Relaxed surfaces of SnMg2P2Te (I-4m2)

Miller indices refer to the conventional cell with roughly a = 4.2 Å, c = 18.1 Å. A slab's termination, or an adsorbate's site, needn't be the most stable one. Unless it was free, the lattice is the bulk crystal's, which may come from another functional.

A (116) slab (10 Mg, 10 P, 5 Sn and 5 Te atoms), relaxed in r2SCAN+rVV10:
30
Lattice="5.924 0 0 0 12.873 0 0 0 23.1862" pbc="T T F"
Te 4.426 11.399 6.848
P 4.516 6.701 7.067
P 4.268 2.741 7.427
Mg 5.509 8.959 7.519
Mg 5.729 0.729 7.743
Sn 5.612 4.772 7.97
Mg 3.089 6.774 9.171
Te 1.676 9.157 9.252
Mg 3.153 11.491 9.311
P 1.558 0.591 9.527
Sn 3.028 2.653 9.626
P 1.595 4.766 9.601
Mg 0.112 9.313 11.524
P 4.533 11.393 11.472
Sn 0.07 0.605 11.593
Te 4.466 7.042 11.593
P 4.533 2.69 11.715
Mg 0.112 4.77 11.663
P 1.595 9.317 13.585
Sn 3.028 11.431 13.56
P 1.558 0.62 13.659
Mg 3.153 2.593 13.875
Te 1.676 4.926 13.934
Mg 3.089 7.31 14.016
Sn 5.612 9.312 15.217
Mg 5.729 0.482 15.444
Mg 5.509 5.125 15.667
P 4.268 11.343 15.759
P 4.516 7.383 16.119
Te 4.426 2.685 16.338

A (101) slab (8 Mg, 8 P, 4 Sn and 4 Te atoms), relaxed in r2SCAN+rVV10 with the first 10 atoms held:
24
Lattice="4.1889 0 0 -2.0944 9.5467 0 0 0 29.5811" pbc="T T F"
P 2.094 6.733 11.559
Mg 2.094 1.443 12.516
Te 0 3.165 12.903
Sn 2.094 7.709 13.925
P 0 9.144 14.247
Mg 0 4.428 15.334
P 2.094 5.814 15.645
Mg 2.094 0.524 16.603
Te 0 2.246 16.99
Sn 2.094 6.79 18.012
P 2.094 8.054 7.426
Mg 0 6.816 7.533
Te 0 4.184 8.519
Mg 2.094 2.505 8.847
Sn 2.094 8.608 9.808
P 2.094 0.484 10.231
Mg 0 5.343 11.185
P 0 8.237 18.417
Mg 0 3.26 19.586
P 2.094 4.779 19.592
Mg 0 9.295 20.804
Te 0 1.328 21.53
Sn 2.094 6.27 21.569
P 0 7.237 22.57

A (114) slab (20 Mg, 20 P, 10 Sn and 10 Te atoms), relaxed in r2SCAN+rVV10 with the first 22 atoms held:
60
Lattice="11.4289 0 0 -3.0706 11.4431 0 0 0 26.8165" pbc="T T F"
Mg 0.822 0.22 11.211
Mg -0.714 5.942 11.211
P 9.941 1.134 11.699
P 8.406 6.856 11.699
Sn 6.823 4.898 12.159
Sn 5.288 10.619 12.159
P 6.008 0.079 12.619
P 4.473 5.8 12.619
Mg 2.931 3.853 13.106
Mg 1.396 9.575 13.106
Te 0.341 4.692 13.408
Te -1.194 10.413 13.408
Mg 9.948 2.669 13.711
Mg 8.412 8.391 13.711
P 7.638 3.583 14.198
P 6.103 9.305 14.198
Sn 6.055 1.625 14.658
Sn 4.52 7.346 14.658
P 3.705 2.528 15.118
P 2.17 8.249 15.118
Mg 2.163 0.58 15.605
Mg 0.628 6.302 15.605
P 9.094 1.155 7.623
Sn 0.161 0.836 7.894
Te 3.788 5.78 7.943
P 8.798 6.003 7.94
Te 5.092 0.045 8.029
Mg 6.435 4.951 8.309
Mg 4.617 10.728 8.438
Mg 1.561 4.345 8.838
P -1.179 4.734 9.03
Mg 0.235 9.724 9.004
P -2.242 10.111 9.107
Sn 7.782 8.018 9.578
Sn 9.039 2.527 9.719
P 5.383 9.02 10.098
P 6.674 3.322 10.179
Mg 3.858 7.04 10.447
Mg 5.135 1.335 10.491
Te 2.494 2.431 10.688
Te 1.218 7.915 10.803
Te 11.001 1.494 16.031
Te 9.437 7.196 16.053
Mg 7.565 5.043 16.336
Mg 6.288 10.726 16.354
P 7.059 0.358 16.62
P 5.224 5.916 16.715
Sn 2.349 9.947 17.057
Sn 3.638 3.844 17.262
P 0.186 11.19 17.743
Mg -0.754 3.518 17.849
P 1.344 4.989 17.757
Mg -1.647 9.181 18.046
Mg 5.241 7.772 18.4
Mg 6.348 1.864 18.479
Sn 1.047 7.327 18.744
Te 7.171 9.683 18.798
P 3.807 1.563 18.864
Te 8.148 3.933 18.851
P 3.068 8.739 19.159
